Relaxed structures from a DFT study of Lu vacancy in Al3Lu (Pm-3m)

They can include metastable forms and reference structures, such as a clean host or a free molecule. Learned potentials proposed many of the starting structures, and made any amorphous part.

A periodic cell (Al81Lu26), relaxed in r2SCAN:
107
Lattice="12.4798 0 0 0 12.4798 0 0 0 12.4798" pbc="T T T"
Lu 4.171 0 0
Lu 8.307 0 0
Al 2.008 2.01 0
Al 10.469 2.01 0
Al 6.239 2.083 0
Lu -0.001 4.173 0
Lu 4.155 4.157 0
Lu 8.322 4.157 0
Al 2.082 6.24 0
Al 6.239 6.24 0
Al 10.395 6.24 0
Lu -0.001 8.307 0
Lu 4.156 8.323 0
Lu 8.322 8.323 0
Al 6.239 10.397 0
Al 2.008 10.47 0
Al 10.469 10.47 0
Al 2.008 0 2.01
Al 10.469 0 2.01
Al -0.001 2.01 2.01
Al -0.001 10.47 2.01
Al 6.239 0 2.083
Al 4.149 2.07 2.07
Al 8.329 2.07 2.07
Al 2.068 4.149 2.07
Al 10.409 4.15 2.07
Al 6.239 4.157 2.078
Al 4.156 6.24 2.077
Al 8.322 6.24 2.078
Al 12.478 6.24 2.083
Al 2.068 8.331 2.07
Al 6.239 8.323 2.078
Al 10.409 8.33 2.07
Al 4.148 10.411 2.069
Al 8.329 10.411 2.069
Al 2.068 2.07 4.15
Al 10.409 2.07 4.149
Al 2.068 10.411 4.15
Al 10.409 10.41 4.149
Lu 4.155 0 4.157
Lu 8.322 0 4.157
Lu 12.478 0 4.172
Al 6.239 2.078 4.157
Lu -0.001 4.157 4.157
Lu 4.151 4.152 4.152
Lu 8.326 4.152 4.152
Al 2.077 6.24 4.157
Al 6.239 6.24 4.158
Al 10.401 6.24 4.157
Lu -0.001 8.323 4.157
Lu 4.151 8.328 4.152
Lu 8.326 8.328 4.152
Al 6.239 10.402 4.157
Al 2.082 0 6.24
Al 6.239 0 6.24
Al 10.395 0 6.24
Al -0.001 2.084 6.24
Al 4.155 2.078 6.24
Al 8.322 2.078 6.24
Al 2.077 4.157 6.24
Al 6.239 4.158 6.24
Al 10.401 4.157 6.24
Al -0.001 6.24 6.24
Al 4.157 6.24 6.24
Al 8.32 6.24 6.24
Al 2.077 8.323 6.24
Al 6.239 8.322 6.24
Al 10.401 8.323 6.24
Al -0.001 10.397 6.24
Al 4.156 10.403 6.24
Al 8.322 10.402 6.24
Lu -0.001 0 8.307
Lu 4.155 0 8.323
Lu 8.322 0 8.323
Al 2.068 2.07 8.33
Al 6.239 2.078 8.323
Al 10.409 2.07 8.33
Lu -0.001 4.157 8.323
Lu 4.151 4.152 8.328
Lu 8.326 4.152 8.328
Al 2.076 6.24 8.323
Al 6.239 6.24 8.322
Al 10.401 6.24 8.323
Lu -0.001 8.323 8.323
Lu 4.151 8.328 8.328
Lu 8.326 8.328 8.328
Al 2.068 10.411 8.33
Al 6.239 10.403 8.323
Al 10.409 10.411 8.33
Al 6.239 0 10.397
Al 4.149 2.07 10.41
Al 8.329 2.07 10.41
Al 2.068 4.15 10.41
Al 10.409 4.15 10.41
Al 6.239 4.157 10.402
Al -0.001 6.24 10.396
Al 4.155 6.24 10.402
Al 8.322 6.24 10.402
Al 2.069 8.331 10.411
Al 6.239 8.323 10.402
Al 10.409 8.33 10.41
Al 4.149 10.41 10.41
Al 8.329 10.41 10.411
Al 2.008 0 10.47
Al 10.469 0 10.47
Al 12.478 2.01 10.47
Al -0.001 10.47 10.47

A periodic cell (Al81Lu26), relaxed in r2SCAN:
107
Lattice="12.4798 0 0 0 12.4798 0 0 0 12.4798" pbc="T T T"
Al 2.025 1.98 0.018
Al 10.449 1.98 0.015
Lu 4.152 4.152 0.005
Lu 8.323 4.152 0.004
Al 2.079 6.236 0.014
Al 10.396 6.236 0.014
Lu 4.153 8.312 0.002
Lu 8.322 8.312 0.002
Lu 12.478 8.33 0.021
Al 2.17 12.377 2.02
Al 10.305 12.372 2.018
Al 6.238 0.004 2.086
Al 4.142 2.065 2.077
Al 8.336 2.066 2.077
Al 2.048 4.099 2.095
Al 10.426 4.102 2.095
Al 6.237 4.159 2.074
Al 4.153 6.239 2.081
Al 8.322 6.239 2.081
Al 12.478 6.249 2.085
Al 6.238 8.293 2.08
Al 2.074 8.362 2.083
Al 10.402 8.363 2.082
Al 4.171 10.407 2.076
Al 8.303 10.406 2.075
Al 12.478 10.618 2.119
Lu 12.474 1.719 2.242
Lu 12.478 8.34 4.143
Al 2.117 2.063 4.231
Al 6.238 2.09 4.155
Al 10.358 2.066 4.236
Lu 4.173 4.171 4.161
Lu 8.302 4.171 4.161
Lu 12.477 4.203 4.202
Al 6.238 6.247 4.169
Al 2.085 6.251 4.151
Al 10.39 6.251 4.151
Lu 4.152 8.325 4.157
Lu 8.323 8.325 4.157
Al 6.238 10.386 4.164
Al 2.019 10.488 4.161
Al 10.457 10.488 4.161
Lu 4.2 12.472 4.172
Lu 8.277 12.472 4.171
Al 12.478 1.986 6.101
Al 4.16 2.077 6.24
Al 8.315 2.078 6.24
Al 2.087 4.164 6.24
Al 10.388 4.165 6.24
Al 4.145 6.243 6.245
Al 8.33 6.244 6.245
Al 12.478 6.264 6.245
Al 2.065 8.339 6.224
Al 6.238 8.323 6.245
Al 10.411 8.339 6.224
Al 4.149 10.405 6.237
Al 8.327 10.405 6.237
Al 12.478 10.496 6.153
Al 2.032 12.473 6.176
Al 10.444 12.473 6.176
Al 6.237 4.156 6.251
Al 6.238 12.475 6.253
Lu 12.478 0.017 8.305
Al 2.068 2.062 8.3
Al 6.237 2.079 8.326
Al 10.407 2.063 8.299
Lu 4.142 4.148 8.328
Lu 8.333 4.148 8.328
Lu 12.478 4.14 8.306
Al 2.066 6.239 8.323
Al 6.237 6.239 8.327
Al 10.409 6.24 8.323
Lu 4.131 8.331 8.321
Lu 8.345 8.331 8.321
Lu 12.478 8.339 8.322
Al 2.061 10.427 8.317
Al 6.238 10.391 8.313
Al 10.414 10.427 8.317
Lu 4.153 12.476 8.325
Lu 8.322 12.476 8.325
Al 2.045 0.006 10.45
Al 10.431 0.006 10.449
Al 4.142 2.072 10.41
Al 8.333 2.072 10.41
Al 2.067 4.142 10.411
Al 10.408 4.143 10.411
Al 6.237 4.162 10.403
Al 4.15 6.235 10.402
Al 8.325 6.235 10.401
Al 12.478 6.248 10.397
Al 2.067 8.329 10.415
Al 6.237 8.308 10.393
Al 10.409 8.328 10.414
Al 4.142 10.394 10.4
Al 8.333 10.394 10.399
Al 12.478 10.458 10.441
Al 6.237 12.466 10.372
Al 12.477 2.029 10.462
Al 0 12.395 12.442
Al 6.238 2.1 12.477
Lu 12.477 4.189 12.476
Al 6.238 6.231 12.471
Al 2.072 10.438 12.469
Al 6.238 10.368 12.476
Al 10.403 10.437 12.466
Lu 4.235 12.464 12.451
Lu 8.24 12.464 12.451

A periodic cell (Al81Lu26), relaxed in r2SCAN:
107
Lattice="12.4798 0 0 0 12.4798 0 0 0 12.4798" pbc="T T T"
Al 6.238 2.092 0.01
Lu 4.162 4.159 0.002
Lu 8.314 4.159 0.002
Al 2.084 6.253 0.005
Al 10.392 6.253 0.006
Lu 12.478 8.357 0.023
Al -0.001 12.111 0.256
Al 6.239 0.004 2.079
Lu 12.477 1.861 2.08
Al 4.098 2.056 2.079
Al 8.378 2.057 2.079
Al 2.061 4.136 2.079
Al 10.415 4.138 2.079
Al 6.238 4.152 2.079
Al 4.155 6.239 2.079
Al 8.321 6.239 2.079
Al 12.478 6.286 2.079
Al 6.238 8.291 2.079
Al 2.087 8.373 2.079
Al 10.389 8.374 2.079
Al 4.188 10.401 2.079
Al 8.289 10.402 2.079
Al 2.092 12.359 2.079
Al 10.385 12.358 2.08
Al 0 12.108 3.9
Al 6.238 2.092 4.149
Lu 12.478 8.357 4.136
Al 2.053 2.004 4.187
Al 10.422 2.005 4.188
Lu 4.162 4.159 4.156
Lu 8.314 4.159 4.157
Lu 12.478 4.225 4.184
Al 6.238 6.23 4.17
Al 2.084 6.253 4.154
Al 10.392 6.253 4.153
Lu 4.168 8.309 4.161
Lu 8.307 8.309 4.161
Al 2.124 10.412 4.165
Al 6.238 10.376 4.162
Al 10.354 10.412 4.166
Lu 4.222 12.467 4.169
Lu 8.254 12.468 4.169
Al 12.478 1.974 6.092
Al 10.434 -0.001 6.171
Al 4.143 2.071 6.228
Al 8.333 2.071 6.229
Al 2.077 4.149 6.231
Al 10.399 4.15 6.231
Al 6.238 4.151 6.243
Al 4.145 6.234 6.242
Al 8.331 6.234 6.242
Al 12.478 6.264 6.245
Al 2.07 8.333 6.224
Al 6.238 8.316 6.247
Al 10.406 8.332 6.224
Al 4.145 10.4 6.237
Al 8.332 10.4 6.237
Al 12.478 10.48 6.175
Al 2.042 12.478 6.171
Al 6.238 12.47 6.255
Lu 12.478 0.015 8.319
Al 2.069 2.057 8.319
Al 6.238 2.078 8.319
Al 10.407 2.057 8.319
Lu 4.137 4.141 8.319
Lu 8.338 4.141 8.319
Lu 12.478 4.135 8.319
Al 2.062 6.237 8.319
Al 6.238 6.232 8.319
Al 10.414 6.237 8.319
Lu 4.132 8.331 8.319
Lu 8.344 8.331 8.319
Lu 12.478 8.348 8.319
Al 2.07 10.43 8.319
Al 6.238 10.393 8.319
Al 10.406 10.43 8.319
Lu 4.159 12.478 8.319
Lu 8.317 12.478 8.319
Al 4.143 2.071 10.41
Al 8.333 2.071 10.41
Al 2.077 4.149 10.407
Al 10.399 4.15 10.407
Al 6.238 4.151 10.396
Al 4.146 6.234 10.396
Al 8.331 6.234 10.396
Al 12.478 6.264 10.393
Al 2.07 8.333 10.414
Al 6.238 8.316 10.392
Al 10.406 8.332 10.414
Al 4.144 10.4 10.402
Al 8.332 10.4 10.402
Al 6.238 12.47 10.384
Al 10.434 -0.001 10.467
Al 12.478 1.974 10.546
Al 12.478 10.479 10.464
Al 2.042 12.478 10.467
Al 2.053 2.004 12.452
Al 10.422 2.005 12.451
Lu 12.478 4.224 12.454
Al 6.238 6.229 12.469
Lu 4.169 8.309 12.477
Lu 8.307 8.309 12.477
Al 2.123 10.412 12.473
Al 6.238 10.376 12.477
Al 10.354 10.412 12.473
Lu 4.222 12.467 12.469
Lu 8.254 12.468 12.469
